Relaxed structures from a DFT study of these cases:
- a regular Si-Si bond with added H and OH near the interface of nitrided SiO2 on Si(001)
- a regular Si-Si bond near the interface of nitrided SiO2 on Si(001)

They can include metastable forms and reference structures, such as a clean host or a free molecule. Learned potentials proposed many of the starting structures, and made any amorphous part.

A periodic cell (H7N9O80Si169, charge +1, net moment 1 μB), relaxed in HSE06:
265
Lattice="12.1738 0 0 0 12.1738 0 0.1774 0.0424 29.7856" pbc="T T T"
O 0.739 5.75 0.157
O 4.878 9.834 0.188
O 7.22 2.587 0.33
Si 10.706 11.729 0.348
Si 1.614 0.292 0.38
Si 8.767 3.045 0.571
Si 4.026 5.376 0.57
Si 10.774 7.879 0.616
Si 6.369 10.361 0.627
Si 5.785 1.912 0.679
O 1.292 3.397 0.66
Si 8.502 6.989 0.749
Si 3.429 9.272 0.731
Si 0.074 6.333 1.575
Si 9.796 1.259 1.748
Si 1.412 2.201 1.767
Si 10.947 9.878 1.819
Si 4.858 3.661 1.913
Si 8.616 4.958 1.901
Si 3.757 7.285 1.888
Si 7.354 8.638 1.913
Si 6.105 0.034 2.014
Si 2.423 10.93 1.967
Si 11.644 1.839 3.113
Si 10.563 5.436 3.099
Si 1.84 6.753 3.132
Si 8.03 0.612 3.222
Si 6.741 4.319 3.205
Si 5.561 7.912 3.247
Si 9.17 9.283 3.248
Si 0.6 10.299 3.249
Si 3.084 2.965 3.258
Si 4.239 11.639 3.303
Si 9.857 7.324 4.442
Si 0.038 0.021 4.531
Si 7.382 2.47 4.534
Si 11.059 3.646 4.529
Si 2.432 4.879 4.486
Si 6.15 6.101 4.603
Si 1.252 8.503 4.588
Si 4.899 9.755 4.565
Si 3.704 1.242 4.691
Si 8.581 11.024 4.66
Si 1.839 0.619 5.948
Si 5.579 1.855 5.946
Si 9.209 3.076 5.889
Si 0.665 4.274 5.912
Si 4.271 5.482 5.876
Si 8.03 6.718 5.863
Si 11.599 7.915 5.914
Si 3.088 9.129 5.921
Si 6.724 10.375 5.932
Si 10.431 11.609 5.956
Si 7.375 8.529 7.242
Si 6.145 0.017 7.297
Si 9.807 1.264 7.279
Si 1.263 2.464 7.286
Si 4.919 3.685 7.267
Si 8.601 4.904 7.255
Si 0.043 6.099 7.268
Si 3.689 7.295 7.264
Si 11.019 9.75 7.277
Si 2.477 10.956 7.271
Si 7.986 0.623 8.624
Si 11.619 1.865 8.646
Si 3.098 3.063 8.631
Si 6.753 4.31 8.61
Si 10.408 5.509 8.636
Si 1.865 6.704 8.632
Si 5.537 7.907 8.595
Si 9.181 9.148 8.621
Si 0.673 10.341 8.635
Si 4.304 11.571 8.623
Si 7.367 2.462 9.944
Si 3.69 1.221 9.966
Si 11.029 3.699 9.992
Si 2.499 4.894 9.998
Si 6.146 6.122 10
Si 9.784 7.332 9.997
Si 1.268 8.524 10.004
Si 4.905 9.723 9.96
Si 8.576 10.965 9.983
Si 0.065 12.183 9.961
Si 1.88 0.595 11.338
Si 5.529 1.844 11.273
Si 9.187 3.092 11.302
Si 6.728 10.333 11.306
Si 10.425 11.567 11.311
Si 0.685 4.273 11.36
Si 4.312 5.545 11.368
Si 7.966 6.724 11.373
Si 11.606 7.946 11.357
Si 3.095 9.119 11.364
Si 9.84 1.257 12.596
Si 4.961 3.677 12.624
Si 6.075 12.167 12.604
Si 1.312 2.422 12.694
Si 8.575 4.876 12.711
Si 12.242 6.118 12.686
Si 7.338 8.552 12.729
Si 10.994 9.774 12.73
Si 2.441 10.931 12.715
Si 3.714 7.354 12.804
Si 7.958 0.645 13.811
Si 11.64 1.799 14.023
Si 3.189 3.046 13.991
Si 10.43 5.486 14.023
Si 4.273 11.552 14.025
Si 6.729 4.271 14.052
Si 1.832 6.724 14.117
Si 9.163 9.181 14.081
Si 0.63 10.316 14.138
Si 5.567 7.973 14.179
Si 7.314 2.349 15.254
Si 11.108 3.673 15.345
Si 2.541 4.835 15.341
Si 8.467 11.121 15.289
Si 3.752 1.224 15.367
Si 9.791 7.288 15.358
Si 6.161 6.045 15.48
Si 4.947 9.869 15.536
Si 12.223 12.172 15.475
Si 1.184 8.504 15.572
Si 9.172 3.017 16.42
Si 5.747 1.261 16.619
Si 1.853 0.906 16.717
Si 0.886 3.875 16.666
Si 4.168 5.828 16.712
Si 7.944 6.94 16.701
Si 6.59 11.193 16.71
Si 10.188 11.893 16.663
Si 3.174 8.891 16.791
Si 11.387 8.048 16.869
H 10.818 9.427 16.905
O 3.691 7.358 17.013
O 7.269 8.457 17.03
O 9.923 1.473 17.144
O 1.302 2.378 17.233
H 10.605 1.683 17.799
O 0.699 4.856 17.949
H 5.601 1.869 17.97
O 2.286 12.158 18.002
H 8.086 4.227 18.135
O 8.579 3.389 18.21
O 4.227 5.179 18.216
N 9.956 11.23 18.251
N 2.995 9.5 18.429
O 0.407 10.44 18.411
N 7.174 10.759 18.368
Si 7.008 9.047 18.527
Si 1.946 10.8 18.823
Si 8.4 6.627 19.01
O 5.523 8.7 19.006
Si 8.466 11.609 19.102
Si 11.178 7.427 19.239
Si 11.2 10.509 19.246
O 8.216 1.066 19.283
O 7.239 5.558 19.426
Si 0.821 5.18 19.525
O 8.027 8.171 19.467
Si 4.033 8.741 19.601
Si 8.225 2.62 19.696
Si 3.776 5.609 19.719
N 9.938 6.162 19.668
O 0.405 6.741 19.723
O 3.639 7.204 19.928
O 2.326 4.95 20.055
N 10.95 8.964 20.073
O 6.768 3.153 20.154
O 11.852 4.285 20.255
O 1.975 11.051 20.415
O 11.314 11.674 20.387
Si 6.511 4.709 20.609
O 8.75 11.128 20.62
Si 10.355 4.764 20.709
O 4.936 5.004 20.68
N 9.365 3.255 20.822
O 4.033 9.621 20.963
Si 10.078 11.638 21.437
Si 2.919 10.586 21.646
Si 10.736 8.972 21.82
O 7.345 5.103 21.93
O 9.822 0.865 22.096
O 10.501 5.292 22.243
O 9.434 8.154 22.294
O 3.494 11.94 22.303
Si 9.33 2.363 22.364
O 10.48 10.462 22.43
O 12.055 8.461 22.598
O 2.157 9.72 22.76
O 5.852 0.517 23.093
O 7.867 2.229 23.068
O 10.433 2.971 23.345
Si 7.047 5.678 23.419
Si 11.014 4.462 23.547
O 5.458 5.513 23.482
Si 4.315 0.314 23.572
O 0.444 4.436 23.614
O 7.415 7.24 23.594
Si 0.952 9.116 23.63
Si 8.737 8.171 23.771
Si 6.983 1.224 24.016
O 2.908 5.252 24.014
O 3.853 1.76 24.168
O 8.394 9.661 24.321
O 7.812 4.783 24.526
O 7.918 0.072 24.592
O 1.427 7.928 24.609
O 0.362 10.287 24.556
Si 1.588 4.648 24.727
Si 4.38 5.43 24.654
H 9.649 7.531 24.711
O 4.172 11.384 24.744
O 10.377 5.013 24.915
O 10.288 11.447 25.092
O 6.178 1.958 25.247
Si 8.736 10.999 25.182
Si 4.619 2.456 25.45
O 4.663 4.077 25.492
O 4.545 6.787 25.509
O 1.895 3.306 25.559
Si 8.978 4.634 25.651
Si 11.661 10.916 25.748
O 1.102 5.663 25.858
O 5.365 9.39 25.913
Si 0.895 7.232 25.971
O 11.5 7.431 26.243
Si 4.36 10.651 26.157
O 9.05 3.142 26.265
Si 5.269 7.864 26.482
O 0.344 12.049 26.503
O 2.982 9.998 26.719
O 8.372 10.77 26.733
O 8.708 5.654 26.846
O 6.741 7.363 26.833
N 3.772 2.052 26.912
O 11.26 9.867 26.898
Si 2.288 2.936 27.09
O 1.693 7.786 27.243
O 9.218 8.188 27.264
Si 10.813 8.397 27.336
O 4.837 11.754 27.257
O 10.798 1.497 27.483
Si 8.152 7.005 27.506
Si 9.395 2.269 27.6
O 1.15 2.018 27.726
Si 2.868 8.739 27.742
Si 12.239 0.846 27.772
H 7.27 1.352 27.83
O 4.288 7.947 27.767
N 8.235 1.052 27.869
Si 4.207 0.853 28.062
O 2.331 4.239 28.071
Si 8.449 11.556 28.147
O 9.534 3.312 28.847
O 11.338 8.095 28.817
O 9.87 11.338 28.914
O 2.947 0.433 28.988
O 5.347 1.482 29.02
O 7.961 6.775 29.076
O 7.308 10.86 29.053
H 5.105 5.622 29.193
O 2.574 9.189 29.248
N 0.213 0.118 29.356
Si 2.085 4.689 29.627

A periodic cell (H7N9O80Si169, charge +1, net moment 1 μB), relaxed in HSE06:
265
Lattice="12.1738 0 0 0 12.1738 0 0.1774 0.0424 29.7856" pbc="T T T"
O 0.738 5.751 0.149
O 4.883 9.828 0.184
O 7.223 2.595 0.335
Si 10.714 11.718 0.345
Si 1.626 0.285 0.38
Si 8.772 3.043 0.587
Si 4.025 5.375 0.573
Si 10.771 7.882 0.612
Si 6.374 10.353 0.627
Si 5.793 1.909 0.682
O 1.281 3.398 0.664
Si 3.434 9.266 0.728
Si 8.499 6.997 0.755
Si 0.072 6.336 1.567
Si 9.797 1.249 1.747
Si 1.412 2.198 1.764
Si 10.946 9.876 1.821
Si 4.858 3.659 1.911
Si 8.613 4.962 1.902
Si 3.757 7.284 1.888
Si 7.352 8.639 1.925
Si 6.108 0.029 2.01
Si 2.426 10.924 1.965
Si 11.643 1.837 3.108
Si 10.561 5.442 3.094
Si 1.836 6.755 3.126
Si 8.029 0.61 3.22
Si 6.737 4.323 3.202
Si 0.6 10.299 3.246
Si 3.081 2.967 3.254
Si 5.556 7.913 3.251
Si 9.168 9.288 3.253
Si 4.24 11.638 3.298
Si 9.854 7.328 4.44
Si 0.034 0.022 4.526
Si 7.378 2.472 4.527
Si 11.055 3.648 4.518
Si 2.427 4.882 4.48
Si 6.144 6.102 4.603
Si 1.246 8.503 4.584
Si 4.893 9.758 4.565
Si 3.7 1.243 4.683
Si 8.573 11.028 4.662
Si 1.833 0.624 5.94
Si 5.572 1.859 5.936
Si 9.204 3.082 5.878
Si 0.659 4.278 5.902
Si 4.262 5.487 5.873
Si 8.024 6.724 5.858
Si 11.592 7.921 5.91
Si 3.079 9.133 5.916
Si 6.715 10.38 5.931
Si 10.424 11.616 5.949
Si 8.593 4.908 7.245
Si 7.368 8.535 7.236
Si 6.132 0.025 7.291
Si 9.801 1.273 7.268
Si 1.256 2.47 7.275
Si 4.908 3.687 7.257
Si 12.209 6.102 7.257
Si 3.682 7.302 7.259
Si 11.006 9.758 7.268
Si 2.463 10.961 7.261
Si 7.977 0.635 8.61
Si 11.612 1.875 8.635
Si 3.087 3.068 8.622
Si 6.741 4.313 8.596
Si 10.399 5.514 8.624
Si 1.855 6.71 8.622
Si 5.53 7.917 8.588
Si 9.17 9.158 8.616
Si 0.655 10.357 8.623
Si 4.286 11.581 8.613
Si 7.356 2.469 9.932
Si 4.899 9.739 9.949
Si 12.226 0.024 9.957
Si 3.667 1.226 9.963
Si 11.019 3.706 9.98
Si 2.488 4.9 9.989
Si 6.13 6.123 9.983
Si 9.772 7.335 9.983
Si 1.245 8.536 9.979
Si 8.57 10.985 9.97
Si 1.857 0.609 11.344
Si 5.515 1.846 11.252
Si 9.178 3.096 11.288
Si 0.672 4.282 11.347
Si 7.948 6.723 11.35
Si 11.591 7.954 11.339
Si 3.07 9.139 11.324
Si 6.721 10.369 11.291
Si 10.411 11.591 11.305
Si 4.301 5.545 11.357
Si 6.082 0.026 12.614
Si 9.828 1.277 12.602
Si 4.946 3.666 12.603
Si 1.282 2.441 12.703
Si 8.56 4.876 12.693
Si 12.229 6.127 12.668
Si 7.325 8.567 12.676
Si 10.988 9.788 12.703
Si 2.442 10.936 12.698
Si 3.663 7.373 12.753
Si 7.955 0.683 13.842
Si 11.618 1.823 14.049
Si 3.178 3.049 13.982
Si 6.728 4.229 14.029
Si 10.415 5.487 14.003
Si 9.139 9.208 14.034
Si 4.269 11.578 14.016
Si 1.808 6.732 14.108
Si 5.512 8.035 14.081
Si 0.631 10.31 14.107
Si 7.351 2.365 15.348
Si 2.519 4.839 15.325
Si 6.031 6.065 15.294
Si 9.792 7.32 15.302
Si 8.473 11.128 15.281
Si 3.747 1.242 15.369
Si 11.08 3.713 15.385
Si 12.239 12.152 15.44
Si 4.938 9.889 15.517
Si 1.15 8.508 15.566
Si 7.798 6.99 16.395
Si 9.268 2.85 16.548
Si 5.745 1.252 16.629
Si 10.23 11.788 16.631
Si 1.836 0.915 16.692
Si 0.884 3.887 16.671
Si 4.137 5.863 16.663
Si 6.604 11.201 16.698
Si 3.156 8.923 16.763
Si 11.354 8.03 16.886
H 10.78 9.406 16.937
O 3.677 7.391 16.983
O 10.116 1.387 17.105
O 7.312 8.383 17.09
O 1.255 2.373 17.227
H 10.955 1.629 17.539
H 8.419 5.1 17.769
O 8.137 6.048 17.858
H 5.57 1.823 17.992
O 0.764 4.856 17.974
O 2.248 12.183 17.994
O 8.954 3.478 18.08
O 4.301 5.241 18.167
N 9.965 11.21 18.247
N 3.015 9.552 18.398
O 0.405 10.409 18.414
N 7.209 10.756 18.355
Si 7.04 9.05 18.552
Si 1.935 10.82 18.811
O 5.548 8.716 19.006
Si 8.481 11.693 19.059
O 8.246 1.172 19.188
Si 11.195 10.495 19.247
Si 11.18 7.416 19.271
Si 8.418 2.775 19.486
Si 0.919 5.211 19.541
Si 8.303 6.529 19.546
O 8.024 8.133 19.503
Si 4.045 8.803 19.574
Si 3.882 5.697 19.673
O 0.441 6.763 19.707
O 7.008 3.532 19.816
N 9.969 6.173 19.825
O 3.625 7.274 19.88
O 2.448 5.001 20.042
N 10.928 8.955 20.08
O 11.972 4.325 20.314
O 1.968 11.067 20.403
O 11.321 11.651 20.39
Si 6.773 4.988 20.541
O 5.178 5.265 20.559
O 8.725 11.23 20.592
N 9.458 3.271 20.794
Si 10.465 4.75 20.779
O 4.047 9.672 20.941
Si 10.07 11.659 21.422
Si 2.906 10.6 21.637
Si 10.702 8.974 21.823
O 7.444 5.057 22.011
O 9.875 0.885 22.094
Si 9.328 2.369 22.324
O 10.566 5.281 22.31
O 9.4 8.142 22.289
O 3.459 11.949 22.318
O 10.412 10.461 22.413
O 12.02 8.474 22.605
O 2.147 9.697 22.724
O 7.848 2.209 22.993
O 5.837 0.503 23.075
O 10.376 2.969 23.376
O 5.478 5.478 23.476
Si 7.07 5.648 23.473
Si 4.307 0.309 23.575
Si 11.022 4.423 23.61
O 7.418 7.219 23.637
Si 0.943 9.119 23.617
O 0.45 4.356 23.659
Si 8.735 8.162 23.788
Si 6.984 1.218 23.974
O 2.92 5.223 24.005
O 3.854 1.755 24.177
O 8.395 9.652 24.331
O 0.373 10.306 24.535
O 7.926 0.07 24.555
O 7.812 4.769 24.599
Si 4.392 5.411 24.645
O 1.413 7.93 24.598
Si 1.61 4.621 24.74
H 9.677 7.53 24.703
O 4.179 11.375 24.744
O 10.394 4.99 24.973
O 10.292 11.449 25.082
O 6.193 1.955 25.215
Si 8.739 11.005 25.171
Si 4.637 2.448 25.451
O 4.675 4.069 25.5
O 4.554 6.779 25.484
O 1.926 3.292 25.581
Si 8.992 4.618 25.707
Si 11.667 10.917 25.734
O 1.126 5.659 25.85
O 5.375 9.378 25.904
Si 0.899 7.226 25.964
O 11.503 7.408 26.248
Si 4.373 10.64 26.155
O 9.054 3.121 26.301
Si 5.277 7.849 26.467
O 0.35 12.041 26.502
O 2.994 9.99 26.715
O 8.373 10.784 26.723
O 6.748 7.34 26.815
N 3.8 2.04 26.92
O 8.729 5.64 26.902
O 11.266 9.852 26.869
Si 2.314 2.919 27.108
O 1.697 7.785 27.232
O 9.218 8.186 27.251
Si 10.815 8.389 27.327
O 4.855 11.738 27.256
O 10.813 1.487 27.498
Si 8.152 7.005 27.515
Si 9.41 2.253 27.631
O 1.173 1.999 27.735
Si 2.878 8.728 27.734
Si 12.254 0.833 27.776
O 4.294 7.929 27.751
N 8.248 1.042 27.906
H 7.285 1.347 27.881
Si 4.228 0.837 28.066
O 2.346 4.225 28.083
Si 8.46 11.542 28.152
O 11.332 8.105 28.813
O 9.556 3.303 28.87
O 9.887 11.315 28.906
O 2.966 0.42 28.992
O 5.37 1.465 29.022
O 7.94 6.812 29.086
O 7.323 10.835 29.053
H 5.098 5.62 29.191
O 2.585 9.176 29.241
N 0.226 0.102 29.357
Si 2.085 4.686 29.634

A periodic cell (H7N9O80Si169), relaxed in HSE06:
265
Lattice="12.1738 0 0 0 12.1738 0 0.1774 0.0424 29.7856" pbc="T T T"
O 0.735 5.755 0.162
O 4.872 9.839 0.193
O 7.213 2.592 0.336
Si 1.609 0.298 0.384
Si 10.699 11.735 0.351
Si 8.76 3.05 0.576
Si 4.02 5.383 0.578
Si 10.767 7.884 0.623
Si 6.364 10.368 0.631
Si 5.778 1.916 0.682
O 1.286 3.402 0.665
Si 3.423 9.277 0.738
Si 8.495 6.993 0.754
Si 0.07 6.339 1.581
Si 9.79 1.265 1.753
Si 1.407 2.208 1.774
Si 10.94 9.885 1.824
Si 4.853 3.667 1.919
Si 8.61 4.963 1.908
Si 3.752 7.291 1.896
Si 7.347 8.644 1.917
Si 6.098 0.039 2.018
Si 2.417 10.937 1.972
Si 11.638 1.847 3.118
Si 10.558 5.443 3.106
Si 1.834 6.761 3.141
Si 8.023 0.62 3.227
Si 6.734 4.327 3.212
Si 3.079 2.975 3.266
Si 5.555 7.921 3.255
Si 9.161 9.292 3.254
Si 0.593 10.308 3.255
Si 4.233 11.647 3.309
Si 9.852 7.334 4.448
Si 0.033 0.03 4.538
Si 7.377 2.478 4.541
Si 11.055 3.653 4.535
Si 2.428 4.889 4.497
Si 6.146 6.11 4.611
Si 1.246 8.513 4.596
Si 4.893 9.765 4.574
Si 3.698 1.251 4.698
Si 8.572 11.034 4.668
Si 9.204 3.085 5.895
Si 0.661 4.282 5.92
Si 4.268 5.495 5.888
Si 8.026 6.728 5.871
Si 11.592 7.927 5.921
Si 3.082 9.14 5.931
Si 6.715 10.388 5.943
Si 1.833 0.629 5.956
Si 5.573 1.865 5.953
Si 10.424 11.62 5.963
Si 7.373 8.542 7.249
Si 6.136 0.031 7.311
Si 9.801 1.274 7.287
Si 1.258 2.474 7.298
Si 4.914 3.695 7.276
Si 8.597 4.912 7.261
Si 12.21 6.109 7.272
Si 3.688 7.31 7.279
Si 11.013 9.762 7.286
Si 2.471 10.968 7.282
Si 7.981 0.636 8.636
Si 3.095 3.073 8.643
Si 6.748 4.318 8.617
Si 10.402 5.518 8.643
Si 1.858 6.714 8.636
Si 5.54 7.927 8.609
Si 9.175 9.161 8.631
Si 0.666 10.357 8.644
Si 4.293 11.589 8.64
Si 11.613 1.877 8.657
Si 12.231 0.023 9.976
Si 3.678 1.236 9.992
Si 7.364 2.475 9.958
Si 11.021 3.71 10.003
Si 2.487 4.905 10.004
Si 6.142 6.131 10.004
Si 9.778 7.34 10.002
Si 1.264 8.535 10.005
Si 4.916 9.75 9.977
Si 8.575 10.98 9.995
Si 5.528 1.857 11.291
Si 9.183 3.106 11.32
Si 6.735 10.372 11.337
Si 10.419 11.58 11.329
Si 1.859 0.617 11.366
Si 0.677 4.281 11.373
Si 4.301 5.561 11.366
Si 7.961 6.728 11.378
Si 11.603 7.954 11.357
Si 3.096 9.13 11.355
Si 9.837 1.272 12.616
Si 4.941 3.695 12.621
Si 6.105 0.039 12.66
Si 1.274 2.44 12.738
Si 8.571 4.889 12.731
Si 12.235 6.129 12.691
Si 7.334 8.561 12.724
Si 10.997 9.777 12.731
Si 2.453 10.936 12.706
Si 3.706 7.37 12.801
Si 7.989 0.705 13.895
Si 3.179 3.052 13.997
Si 6.697 4.285 14.047
Si 10.445 5.476 14.042
Si 4.275 11.565 14.028
Si 11.607 1.796 14.081
Si 1.832 6.725 14.117
Si 9.158 9.179 14.069
Si 0.657 10.301 14.12
Si 5.554 7.999 14.171
Si 7.331 2.434 15.335
Si 2.526 4.836 15.345
Si 8.499 11.105 15.287
Si 3.75 1.23 15.369
Si 11.038 3.654 15.425
Si 9.779 7.294 15.351
Si 6.141 6.08 15.459
Si 4.951 9.888 15.539
Si 12.241 12.122 15.463
Si 1.188 8.499 15.575
H 8.556 4.934 16.4
Si 5.743 1.281 16.62
Si 9.005 3.49 16.568
Si 1.85 0.892 16.707
Si 0.865 3.866 16.666
Si 4.165 5.829 16.703
Si 7.922 6.95 16.704
Si 6.607 11.217 16.691
Si 10.228 11.848 16.664
Si 3.184 8.893 16.795
Si 11.382 8.048 16.862
H 10.833 9.432 16.88
O 9.991 1.313 16.996
O 3.698 7.361 17.015
O 7.254 8.484 17.004
O 1.313 2.37 17.211
H 10.406 1.55 17.829
O 0.722 4.854 17.95
H 5.557 1.834 17.988
O 2.289 12.143 17.993
O 8.937 3.419 18.218
O 4.228 5.168 18.198
N 7.188 10.8 18.345
N 9.972 11.169 18.251
N 3.019 9.492 18.437
O 0.423 10.409 18.423
Si 7.044 9.086 18.505
Si 1.958 10.787 18.822
Si 8.397 6.652 18.999
O 5.568 8.738 19.027
Si 8.494 11.645 19.076
O 8.278 1.097 19.234
Si 11.178 7.429 19.241
Si 11.209 10.493 19.252
O 8.113 8.241 19.409
Si 8.353 2.698 19.538
Si 0.835 5.192 19.521
O 7.162 5.762 19.526
Si 4.072 8.734 19.603
Si 3.805 5.586 19.713
N 9.941 6.178 19.661
O 0.419 6.755 19.704
O 3.708 7.188 19.927
O 6.868 3.218 19.971
O 2.34 4.966 20.057
N 10.969 8.958 20.09
O 11.873 4.31 20.267
O 1.987 11.047 20.413
O 11.326 11.665 20.388
Si 6.533 4.701 20.558
O 8.746 11.164 20.608
Si 10.36 4.77 20.692
O 4.938 4.921 20.663
N 9.387 3.275 20.817
O 4.035 9.601 20.977
Si 10.077 11.652 21.424
Si 2.918 10.569 21.645
Si 10.727 8.979 21.821
O 7.317 4.996 21.947
O 9.845 0.878 22.097
O 10.503 5.312 22.233
Si 9.318 2.375 22.326
O 9.424 8.158 22.291
O 3.484 11.924 22.313
O 10.46 10.47 22.424
O 12.031 8.463 22.627
O 2.147 9.711 22.761
O 7.859 2.21 23.049
O 5.841 0.502 23.094
O 10.391 2.989 23.349
Si 7.028 5.643 23.396
Si 10.987 4.472 23.535
O 5.433 5.527 23.476
Si 4.306 0.304 23.573
O 0.419 4.431 23.629
O 7.411 7.207 23.559
Si 0.942 9.116 23.636
Si 8.719 8.152 23.758
Si 6.981 1.217 23.999
O 2.888 5.254 24.024
O 3.843 1.752 24.169
O 8.371 9.637 24.331
O 7.774 4.775 24.543
O 7.903 0.058 24.592
O 1.422 7.932 24.621
O 0.366 10.291 24.571
Si 1.567 4.647 24.732
Si 4.365 5.429 24.651
H 9.623 7.515 24.709
O 4.162 11.383 24.756
O 10.351 5.029 24.906
O 10.273 11.428 25.096
O 6.174 1.952 25.236
Si 8.719 10.983 25.177
Si 4.618 2.451 25.441
O 4.653 4.072 25.484
O 4.531 6.777 25.524
O 1.884 3.307 25.566
Si 8.959 4.638 25.644
Si 11.651 10.914 25.751
O 1.089 5.662 25.869
O 5.351 9.385 25.921
Si 0.887 7.232 25.977
Si 4.351 10.649 26.165
O 9.044 3.149 26.271
O 11.491 7.433 26.25
Si 5.257 7.858 26.488
O 0.326 12.054 26.507
O 2.973 9.999 26.732
O 8.359 10.769 26.735
O 8.698 5.654 26.849
O 6.731 7.365 26.844
N 3.771 2.052 26.91
O 11.257 9.869 26.91
Si 2.287 2.937 27.09
O 1.683 7.784 27.254
O 9.21 8.19 27.273
Si 10.806 8.398 27.342
O 4.831 11.751 27.267
O 10.795 1.512 27.497
Si 8.145 7.004 27.509
Si 9.388 2.278 27.602
O 1.151 2.017 27.733
Si 12.233 0.852 27.776
H 7.266 1.351 27.803
O 4.279 7.945 27.777
Si 2.858 8.737 27.75
N 8.231 1.056 27.868
Si 4.202 0.856 28.064
O 2.33 4.237 28.078
Si 8.443 11.559 28.145
O 11.329 8.096 28.824
O 9.524 3.319 28.853
O 9.864 11.345 28.915
O 2.943 0.437 28.994
O 5.34 1.487 29.024
O 7.956 6.775 29.081
O 7.304 10.867 29.058
H 5.099 5.634 29.202
O 2.566 9.188 29.258
N 0.207 0.123 29.361
Si 2.081 4.693 29.631
